Relaxed structures: P-62m CaAgP(10-10) on Fd-3m Ge(111)

1 cell of CaAgP(10-10) on 2 of Ge(111), with [0001] along [10-1]; the film is strained by −1.1% and −4.1% in the plane and +2.2% along its normal. The learned potential PET-MAD placed the film on the substrate, for up to three pairs of terminations. DFT then relaxed up to 6 Å on each side of the interface, with the rest of the substrate held and the rest of the film rigid, and the same atoms of each slab alone.

The interface (12 Ag, 12 Ca, 28 Ge, 2 H and 12 P atoms), relaxed in r2SCAN+rVV10:
66
Lattice="4.0008 0 0 0 6.9296 0 0 0 60.48" pbc="T T F"
H 2.011 1.156 6.798
H 0.011 4.621 6.798
Ge 2.009 1.157 8.34
Ge 0.009 4.622 8.34
Ge 0.008 2.312 9.119
Ge 2.008 5.776 9.119
Ge 0.007 2.311 11.564
Ge 2.008 5.775 11.564
Ge 0.007 0.001 12.386
Ge 2.007 3.465 12.386
Ge 0 0 14.835
Ge 2 3.465 14.835
Ge 2 1.155 15.652
Ge 0 4.62 15.652
Ge 2 1.155 18.102
Ge 0 4.62 18.102
Ge 0 2.31 18.918
Ge 2 5.775 18.918
Ge 0 2.31 21.368
Ge 2 5.775 21.368
Ge 0 0 22.185
Ge 2 3.465 22.185
Ge 3.999 0.004 24.633
Ge 1.999 3.486 24.644
Ge 1.998 1.162 25.421
Ge 3.999 4.626 25.489
Ge 1.997 1.132 27.859
Ge 3.998 4.537 27.956
Ge 1.997 5.76 28.759
Ge 3.997 2.233 28.867
Ag 1.996 1.864 30.687
P 1.997 6.218 31.08
Ca 3.997 4.199 31.339
Ca 3.997 0.695 32.585
P 1.997 2.762 33.093
Ag 1.997 5.276 33.601
Ag 1.998 1.022 35.114
Ca 3.998 3.344 35.122
P 3.998 6.216 35.122
Ag 1.998 5.316 36.689
P 1.997 2.736 37.182
Ca 3.998 0.694 37.662
Ca 3.998 4.159 38.773
P 1.997 6.199 39.255
Ag 1.997 1.849 39.746
P 3.998 2.735 41.316
Ag 1.997 4.471 41.315
Ca 3.998 6.786 41.318
Ag 1.998 1.852 42.886
P 1.997 6.2 43.38
Ca 3.998 4.158 43.859
Ca 3.998 0.695 44.971
P 1.997 2.734 45.453
Ag 1.997 5.314 45.943
Ag 1.997 1.006 47.512
Ca 3.998 3.322 47.515
P 3.998 6.2 47.514
Ag 1.998 5.316 49.084
P 1.996 2.727 49.552
Ca 3.998 0.702 50.054
Ca 3.998 4.116 51.126
P 1.996 6.21 51.713
Ag 1.994 1.844 52.141
Ag 1.998 4.304 53.508
Ca 3.993 6.841 53.647
P 4 2.726 53.691

The strained slab of P-62m CaAgP(10-10) alone (12 Ag, 12 Ca and 12 P atoms), relaxed in r2SCAN+rVV10:
36
Lattice="4.0008 0 0 0 6.9296 0 0 0 36" pbc="T T F"
Ag 1.998 1.589 6.543
P 1.998 6.096 6.843
Ca 3.998 4.197 7.057
Ca 3.998 0.573 8.425
P 1.998 2.752 8.805
Ag 1.998 5.265 9.327
Ag 1.999 1.007 10.933
Ca 3.999 3.334 10.879
P 4 6.191 10.941
Ag 2 5.316 12.465
P 1.999 2.736 12.959
Ca 4 0.694 13.438
Ca 4 4.159 14.55
P 1.999 6.199 15.032
Ag 1.999 1.849 15.522
P 4 2.735 17.093
Ag 1.999 4.471 17.091
Ca 4 6.786 17.094
Ag 2 1.852 18.663
P 1.999 6.2 19.156
Ca 4 4.158 19.636
Ca 4 0.695 20.747
P 1.999 2.734 21.229
Ag 1.999 5.314 21.719
Ag 1.999 1.006 23.288
Ca 4 3.322 23.291
P 4 6.2 23.29
Ag 2 5.316 24.86
P 1.998 2.727 25.328
Ca 3.999 0.702 25.83
Ca 3.999 4.116 26.902
P 1.998 6.21 27.489
Ag 1.995 1.844 27.917
Ag 2 4.304 29.284
Ca 3.995 6.841 29.423
P 0.001 2.726 29.467

The interface (12 Ag, 12 Ca, 28 Ge, 2 H and 12 P atoms), relaxed in r2SCAN+rVV10:
66
Lattice="4.0008 0 0 0 6.9296 0 0 0 60.48" pbc="T T F"
H 2.011 1.156 6.679
H 0.011 4.621 6.679
Ge 2.009 1.157 8.22
Ge 0.009 4.622 8.22
Ge 0.008 2.312 9
Ge 2.008 5.776 9
Ge 0.007 2.311 11.445
Ge 2.008 5.775 11.445
Ge 0.007 0.001 12.267
Ge 2.007 3.465 12.267
Ge 0 0 14.716
Ge 2 3.465 14.716
Ge 2 1.155 15.533
Ge 0 4.62 15.533
Ge 2 1.155 17.983
Ge 0 4.62 17.983
Ge 0 2.31 18.799
Ge 2 5.775 18.799
Ge 0 2.31 21.249
Ge 2 5.775 21.249
Ge 0 0 22.066
Ge 2 3.465 22.066
Ge 3.998 0.015 24.524
Ge 1.997 3.445 24.509
Ge 3.997 4.612 25.27
Ge 1.997 1.144 25.39
Ge 3.994 4.648 27.688
Ge 1.994 1.107 27.874
Ge 3.994 2.361 28.629
Ge 1.994 5.661 28.688
Ca 3.992 6.729 30.832
P 3.992 2.69 30.963
Ag 1.991 4.381 31.012
Ag 1.99 1.796 32.406
P 1.991 6.177 32.941
Ca 3.991 4.129 33.449
Ca 3.991 0.661 34.52
P 1.99 2.696 35.011
Ag 1.99 5.288 35.5
Ag 1.99 0.985 37.062
Ca 3.991 3.301 37.065
P 3.991 6.179 37.064
Ag 1.991 5.296 38.634
P 1.99 2.715 39.127
Ca 3.991 0.673 39.607
Ca 3.991 4.139 40.718
P 1.99 6.178 41.2
Ag 1.99 1.829 41.69
P 3.991 2.715 43.261
Ag 1.99 4.45 43.259
Ca 3.991 6.766 43.262
Ag 1.991 1.831 44.831
P 1.99 6.179 45.325
Ca 3.991 4.138 45.804
Ca 3.991 0.674 46.915
P 1.99 2.714 47.398
Ag 1.99 5.293 47.888
Ag 1.989 0.991 49.43
P 3.993 6.165 49.388
Ca 3.99 3.313 49.474
Ag 1.988 5.258 51.008
P 1.989 2.73 51.533
Ca 3.989 0.547 51.92
Ca 3.987 4.171 53.275
P 1.985 6.06 53.506
Ag 1.989 1.554 53.822

The strained slab of P-62m CaAgP(10-10) alone (12 Ag, 12 Ca and 12 P atoms), relaxed in r2SCAN+rVV10:
36
Lattice="4.0008 0 0 0 6.9296 0 0 0 36" pbc="T T F"
P 3.99 2.651 6.549
Ca 3.989 6.799 6.548
Ag 1.99 4.233 6.735
Ag 1.989 1.793 8.087
P 1.989 6.179 8.494
Ca 3.99 4.087 9.071
Ca 3.99 0.662 10.154
P 1.99 2.688 10.682
Ag 1.99 5.268 11.151
Ag 1.99 0.971 12.704
Ca 3.991 3.287 12.707
P 3.991 6.166 12.706
Ag 1.991 5.282 14.276
P 1.99 2.701 14.77
Ca 3.991 0.659 15.249
Ca 3.991 4.125 16.36
P 1.99 6.165 16.843
Ag 1.99 1.815 17.333
P 3.991 2.701 18.904
Ag 1.99 4.436 18.902
Ca 3.991 6.752 18.905
Ag 1.991 1.817 20.474
P 1.99 6.166 20.967
Ca 3.991 4.124 21.447
Ca 3.991 0.66 22.558
P 1.99 2.7 23.04
Ag 1.99 5.28 23.53
P 3.992 6.152 25.031
Ag 1.988 0.977 25.072
Ca 3.99 3.299 25.117
Ag 1.988 5.245 26.65
P 1.989 2.716 27.175
Ca 3.989 0.533 27.563
Ca 3.987 4.157 28.918
P 1.984 6.047 29.149
Ag 1.989 1.54 29.464

The interface (12 Ag, 12 Ca, 28 Ge, 2 H and 12 P atoms), relaxed in r2SCAN+rVV10:
66
Lattice="4.0008 0 0 0 6.9296 0 0 0 60.48" pbc="T T F"
H 2.011 1.156 6.551
H 0.011 4.621 6.551
Ge 2.009 1.157 8.092
Ge 0.009 4.622 8.092
Ge 0.008 2.312 8.872
Ge 2.008 5.776 8.872
Ge 0.007 2.311 11.317
Ge 2.008 5.775 11.317
Ge 0.007 0.001 12.139
Ge 2.007 3.465 12.139
Ge 0 0 14.588
Ge 2 3.465 14.588
Ge 2 1.155 15.404
Ge 0 4.62 15.404
Ge 2 1.155 17.854
Ge 0 4.62 17.854
Ge 0 2.31 18.671
Ge 2 5.775 18.671
Ge 0 2.31 21.121
Ge 2 5.775 21.121
Ge 0 0 21.938
Ge 2 3.465 21.938
Ge 0.045 0 24.392
Ge 1.949 3.473 24.385
Ge 2.061 1.161 25.205
Ge 3.934 4.615 25.204
Ge 3.768 4.711 27.645
Ge 2.113 1.158 27.655
Ge 0.206 2.442 28.499
Ge 1.72 5.751 28.622
Ca 2.891 0.626 30.536
P 0.798 2.619 30.848
Ag 1.03 5.152 31.133
Ca 2.867 3.295 32.85
P 2.898 6.1 32.93
Ag 0.873 0.889 32.975
Ag 0.877 5.238 34.469
P 0.874 2.669 34.927
Ca 2.875 0.624 35.439
Ca 2.878 4.087 36.537
P 0.877 6.127 37.02
Ag 0.877 1.777 37.51
P 2.878 2.663 39.08
Ag 0.877 4.398 39.079
Ca 2.878 6.714 39.082
Ag 0.878 1.779 40.651
P 0.877 6.128 41.144
Ca 2.878 4.086 41.623
Ca 2.878 0.622 42.735
P 0.877 2.662 43.217
Ag 0.877 5.242 43.707
Ag 0.877 0.933 45.276
Ca 2.878 3.249 45.279
P 2.878 6.128 45.278
Ag 0.878 5.244 46.848
P 0.877 2.663 47.341
Ca 2.878 0.621 47.821
Ca 2.878 4.087 48.932
P 0.876 6.125 49.374
Ag 0.876 1.778 49.892
Ag 0.875 4.392 51.432
P 2.879 2.669 51.513
Ca 2.876 6.696 51.478
Ag 0.877 1.578 52.904
P 0.873 6.056 53.482
Ca 2.874 4.27 53.958

The strained slab of P-62m CaAgP(10-10) alone (12 Ag, 12 Ca and 12 P atoms), relaxed in r2SCAN+rVV10:
36
Lattice="4.0008 0 0 0 6.9296 0 0 0 38.4" pbc="T T F"
Ca 2.871 0.826 7.411
P 0.871 2.595 7.889
Ag 0.871 5.053 8.486
P 2.872 6.157 9.83
Ag 0.871 0.937 9.937
Ca 2.871 3.252 9.9
Ag 0.871 5.275 11.487
P 0.871 2.676 11.986
Ca 2.872 0.632 12.441
Ca 2.873 4.096 13.553
P 0.872 6.135 14.035
Ag 0.872 1.786 14.525
P 2.873 2.672 16.096
Ag 0.871 4.407 16.094
Ca 2.873 6.723 16.097
Ag 0.873 1.788 17.666
P 0.872 6.137 18.159
Ca 2.873 4.095 18.639
Ca 2.873 0.631 19.75
P 0.872 2.671 20.232
Ag 0.872 5.25 20.722
Ag 0.871 0.942 22.291
Ca 2.873 3.258 22.294
P 2.873 6.136 22.293
Ag 0.873 5.253 23.863
P 0.872 2.672 24.357
Ca 2.873 0.63 24.836
Ca 2.873 4.096 25.947
P 0.871 6.134 26.389
Ag 0.871 1.786 26.907
Ag 0.869 4.4 28.447
P 2.873 2.678 28.528
Ca 2.871 6.705 28.494
Ag 0.872 1.587 29.919
P 0.868 6.065 30.497
Ca 2.869 4.279 30.974
